Relaxed structures: P42/mnm MgSb2O6(100) on F-43m GaN(100)

1 cell of MgSb2O6(100) on 4 of GaN(100), with [010] along [001]; the film is strained by −2.8% and −3.3% in the plane and +3.5% along its normal. The learned potential PET-MAD placed the film on the substrate, for up to three pairs of terminations. DFT then relaxed up to 6 Å on each side of the interface, with the rest of the substrate held and the rest of the film rigid, and the same atoms of each slab alone.

The interface (36 Ga, 8 Mg, 36 N, 48 O and 16 Sb atoms), relaxed in r2SCAN+rVV10:
144
Lattice="3.1795 3.1795 0 -6.359 6.359 0 0 0 53.76" pbc="T T F"
N -0.064 1.591 7.017
N -3.243 4.771 7.017
Ga 0.005 0.264 8.228
Ga 0.005 2.916 8.233
Ga -3.174 3.443 8.228
Ga -3.174 6.096 8.233
N -1.59 3.184 9.335
N 1.591 3.177 9.336
N -4.769 6.364 9.335
N -1.588 6.356 9.336
Ga -1.572 4.77 10.473
Ga 1.573 4.77 10.468
Ga -4.752 7.95 10.473
Ga -1.607 7.949 10.468
N 0 1.59 11.575
N -3.18 4.77 11.575
N 0.001 4.77 11.59
N -3.179 7.949 11.59
Ga 0 0 12.71
Ga -3.18 3.179 12.71
Ga 0 3.179 12.71
Ga -3.179 6.359 12.71
N -1.59 3.179 13.834
N 1.59 3.18 13.834
N -4.769 6.359 13.834
N -1.59 6.359 13.834
Ga -1.59 1.59 14.958
Ga 1.59 1.59 14.958
Ga -4.769 4.769 14.958
Ga -1.59 4.769 14.958
N 0 1.59 16.082
N -3.179 4.769 16.082
N 0 4.769 16.082
N -3.179 7.949 16.082
Ga 0 0 17.206
Ga -3.179 3.179 17.206
Ga 0 3.179 17.206
Ga -3.179 6.359 17.206
N -1.59 3.179 18.33
N 1.59 3.18 18.33
N -4.769 6.359 18.33
N -1.59 6.359 18.33
Ga -1.59 1.59 19.455
Ga 1.59 1.59 19.455
Ga -4.769 4.769 19.455
Ga -1.59 4.769 19.455
N 0 1.59 20.579
N -3.179 4.769 20.579
N 0 4.769 20.579
N -3.179 7.949 20.579
Ga -3.161 3.17 21.691
Ga 0.024 3.171 21.707
Ga 3.159 3.19 21.712
Ga -3.202 6.367 21.683
N -1.559 3.121 22.81
N -4.79 6.423 22.819
N -1.6 6.356 22.758
N 1.589 3.179 22.885
Ga -1.567 4.746 23.84
Ga -1.616 7.966 23.832
Ga -1.572 1.58 24.032
Ga 1.573 1.609 24.043
N -3.191 4.722 24.863
N -0.051 4.816 25.031
N -3.111 7.965 25.057
N 0.004 1.567 25.29
Ga -3.109 6.26 25.947
Ga -0.123 6.438 26.143
Ga -0.246 3.293 26.233
Ga -6.113 6.229 26.413
N -1.856 3.433 27.189
N -4.424 6.025 27.207
O -1.67 6.309 27.369
O 0.505 4.113 27.796
O -3.89 8.687 27.867
Sb -1.246 4.596 28.639
Sb -3.52 6.926 28.71
Mg 0.893 2.673 28.998
O -2.893 5.238 29.535
O -5.144 7.258 29.742
O -0.855 3.047 29.814
O -0.294 5.66 30.101
O -2.501 7.829 30.18
O 1.778 3.555 30.418
Mg -3.934 4.199 31.077
Sb -1.846 2.114 31.192
Sb -6.036 6.317 31.214
O -0.123 1.666 32.095
O -2.236 3.798 32.095
O -4.334 5.932 32.067
O 0.39 4.364 32.661
O -1.706 6.439 32.7
O -3.777 8.543 32.676
Mg 0.822 2.607 33.58
Sb -1.286 4.713 33.582
Sb -3.431 6.858 33.58
O -0.927 3.019 34.492
O -3.01 5.137 34.451
O -5.126 7.217 34.489
O 1.758 3.547 35.119
O -0.357 5.627 35.08
O -2.517 7.788 35.077
Sb -1.841 2.09 35.989
Mg -3.948 4.197 35.988
Sb -6.055 6.302 35.986
O -0.117 1.665 36.857
O -2.199 3.783 36.898
O -4.36 5.943 36.897
O 0.409 4.355 37.485
O -1.706 6.434 37.525
O -3.789 8.551 37.483
Mg 0.822 2.607 38.394
Sb -1.286 4.713 38.396
Sb -3.431 6.858 38.393
O -0.927 3.019 39.305
O -3.01 5.137 39.264
O -5.126 7.217 39.303
O 1.758 3.547 39.932
O -0.357 5.627 39.893
O -2.517 7.788 39.89
Sb -1.841 2.09 40.803
Mg -3.948 4.197 40.802
Sb -6.055 6.302 40.8
O -0.103 1.681 41.648
O -2.184 3.803 41.69
O -4.341 5.96 41.689
O 0.425 4.382 42.335
O -3.762 8.569 42.333
O -1.699 6.444 42.375
Mg 0.841 2.626 43.195
Sb -1.302 4.705 43.221
Sb -3.438 6.841 43.22
O -0.957 2.946 44.041
O -5.197 7.187 44.04
O -3.065 5.078 44.071
O -0.437 5.51 44.799
O -2.633 7.707 44.798
O 1.674 3.459 44.925
Sb -1.79 2.154 45.616
Sb -5.988 6.354 45.616
Mg -3.945 4.199 45.738
O -0.166 1.618 46.59
O -2.378 3.513 46.727
O -4.626 5.767 46.725

The strained slab of P42/mnm MgSb2O6(100) alone (8 Mg, 48 O and 16 Sb atoms), relaxed in r2SCAN+rVV10:
72
Lattice="3.1795 3.1795 0 -6.359 6.359 0 0 0 33.6" pbc="T T F"
O 0.136 4.192 7.276
O -3.961 8.289 7.275
O -1.732 6.421 7.444
Mg 0.821 2.616 8.257
Sb -1.218 4.781 8.384
Sb -3.372 6.935 8.384
O -3.094 5.059 9.068
O -1.047 2.958 9.209
O -5.196 7.106 9.208
O 1.71 3.504 9.927
O -0.422 5.603 9.958
O -2.551 7.731 9.957
Sb -1.846 2.084 10.777
Mg -3.929 4.224 10.794
Sb -6.069 6.308 10.776
O -0.107 1.687 11.618
O -2.174 3.807 11.671
O -4.346 5.98 11.669
O 0.428 4.383 12.303
O -1.691 6.462 12.348
O -3.77 8.581 12.302
Mg 0.824 2.618 13.189
Sb -1.284 4.723 13.191
Sb -3.429 6.869 13.188
O -0.926 3.03 14.101
O -3.008 5.148 14.06
O -5.124 7.228 14.098
O 1.76 3.558 14.728
O -0.356 5.638 14.689
O -2.516 7.799 14.685
Sb -1.839 2.101 15.598
Mg -3.946 4.208 15.597
Sb -6.053 6.313 15.595
O -0.115 1.676 16.466
O -2.198 3.794 16.507
O -4.358 5.954 16.506
O 0.411 4.366 17.094
O -1.704 6.445 17.134
O -3.787 8.562 17.091
Mg 0.824 2.618 18.003
Sb -1.284 4.723 18.005
Sb -3.429 6.869 18.002
O -0.926 3.03 18.914
O -3.008 5.148 18.873
O -5.124 7.228 18.911
O 1.76 3.558 19.541
O -0.356 5.638 19.502
O -2.516 7.799 19.499
Sb -1.839 2.101 20.411
Mg -3.946 4.208 20.41
Sb -6.053 6.313 20.409
O -0.101 1.692 21.257
O -2.182 3.814 21.299
O -4.339 5.971 21.298
O 0.427 4.393 21.944
O -3.76 8.58 21.941
O -1.697 6.455 21.984
Mg 0.843 2.637 22.804
Sb -1.3 4.716 22.83
Sb -3.436 6.852 22.829
O -0.955 2.957 23.65
O -5.195 7.198 23.649
O -3.064 5.089 23.68
O -0.436 5.521 24.408
O -2.631 7.718 24.407
O 1.676 3.47 24.534
Sb -1.788 2.165 25.225
Sb -5.986 6.365 25.225
Mg -3.943 4.21 25.347
O -0.164 1.629 26.199
O -2.376 3.524 26.336
O -4.625 5.778 26.334

The interface (36 Ga, 8 Mg, 36 N, 48 O and 16 Sb atoms), relaxed in r2SCAN+rVV10:
144
Lattice="3.1795 3.1795 0 -6.359 6.359 0 0 0 53.76" pbc="T T F"
Ga -1.588 4.769 6.768
Ga -4.768 7.948 6.768
N -0.079 1.592 7.33
N -3.258 4.771 7.33
N 0.078 4.771 7.336
N -3.102 7.95 7.336
Ga -0.001 0.003 8.463
Ga -3.18 3.183 8.463
Ga 0.001 3.18 8.462
Ga -3.178 6.359 8.462
N -1.589 3.177 9.591
N 1.59 3.185 9.592
N -4.769 6.356 9.591
N -1.59 6.364 9.592
Ga -1.589 1.591 10.713
Ga 1.59 1.591 10.712
Ga -4.769 4.77 10.713
Ga -1.589 4.771 10.712
N 0 1.59 11.831
N -3.179 4.769 11.831
N 0 4.769 11.831
N -3.179 7.949 11.831
Ga 0 0 12.955
Ga -3.18 3.179 12.955
Ga 0 3.179 12.955
Ga -3.179 6.359 12.955
N -1.59 3.179 14.08
N 1.59 3.18 14.08
N -4.769 6.359 14.08
N -1.59 6.359 14.08
Ga -1.59 1.59 15.204
Ga 1.59 1.59 15.204
Ga -4.769 4.769 15.204
Ga -1.59 4.769 15.204
N 0 1.59 16.328
N -3.179 4.769 16.328
N 0 4.769 16.328
N -3.179 7.949 16.328
Ga 0 0 17.452
Ga -3.179 3.179 17.452
Ga 0 3.179 17.452
Ga -3.179 6.359 17.452
N -1.59 3.179 18.576
N 1.59 3.18 18.576
N -4.769 6.359 18.576
N -1.59 6.359 18.576
Ga -1.59 1.59 19.7
Ga 1.59 1.59 19.7
Ga -4.769 4.769 19.7
Ga -1.59 4.769 19.7
N 0.002 1.592 20.812
N -3.184 4.778 20.816
N -0.001 4.759 20.811
N -3.179 7.947 20.819
Ga 0.004 0.005 21.938
Ga 0.006 3.173 21.946
Ga -0.008 6.356 21.921
Ga -3.187 6.364 21.958
N -1.609 3.163 23.025
N -1.578 6.347 23.047
N 1.608 3.185 23.054
N -4.788 6.382 23.069
Ga 1.594 1.619 24.238
Ga -1.596 4.735 24.172
Ga -4.771 4.771 24.186
Ga 1.583 4.772 24.194
N -3.175 4.777 25.238
N -0.03 1.812 25.259
N -0.003 4.615 25.261
N -3.164 7.895 25.287
Ga -3.078 6.323 26.243
Ga -0.116 3.227 26.509
O -1.59 3.514 27.77
O -3.037 6.2 28.041
O 0.793 2.649 28.077
Sb -4.976 6.608 28.798
Mg -2.87 4.53 29.03
Sb -0.781 2.521 29.227
O -0.443 0.793 29.88
O -4.642 4.926 29.87
O -2.578 2.787 29.969
O -4.12 7.6 30.39
O -1.988 5.476 30.603
O 0.041 3.446 30.681
Mg 1.851 3.001 31.423
Sb -2.447 7.264 31.361
Sb -0.285 5.165 31.539
O -0.727 6.887 32.315
O -2.763 8.961 32.31
O 1.44 4.78 32.36
O -3.35 6.371 32.913
O 0.907 2.077 32.989
O -1.179 4.211 32.998
Sb -0.822 2.492 33.85
Mg -2.929 4.6 33.851
Sb -5.036 6.705 33.852
O -0.401 0.77 34.721
O -2.518 2.85 34.759
O -4.678 5.011 34.762
O 0.091 3.422 35.347
O -1.992 5.539 35.389
O -4.108 7.619 35.35
Mg 1.84 3.01 36.258
Sb -0.267 5.115 36.256
Sb -2.412 7.262 36.259
O -0.688 6.837 37.127
O 1.428 4.756 37.167
O -2.771 8.955 37.169
O 0.902 2.067 37.795
O -1.18 4.184 37.753
O -3.342 6.347 37.755
Sb -0.822 2.492 38.663
Mg -2.929 4.6 38.664
Sb -5.036 6.705 38.666
O -0.401 0.77 39.534
O -2.518 2.85 39.573
O -4.678 5.011 39.575
O 0.091 3.422 40.16
O -1.992 5.539 40.203
O -4.108 7.619 40.163
Mg 1.84 3.01 41.072
Sb -0.267 5.115 41.07
Sb -2.412 7.262 41.073
O -0.674 6.853 41.918
O 1.447 4.773 41.959
O -2.755 8.975 41.961
O 0.909 2.077 42.645
O -1.154 4.202 42.603
O -3.325 6.374 42.605
Sb -0.83 2.475 43.49
Mg -2.91 4.618 43.465
Sb -5.053 6.697 43.491
O -0.457 0.711 44.341
O -2.588 2.821 44.31
O -4.707 4.939 44.311
O -0.024 3.34 45.068
O -4.188 7.502 45.069
O -2.076 5.451 45.195
Sb -0.2 5.167 45.886
Sb -2.361 7.326 45.887
Mg 1.843 3.011 46.008
O -0.737 6.79 46.86
O 1.161 4.58 46.995
O -2.949 8.685 46.997
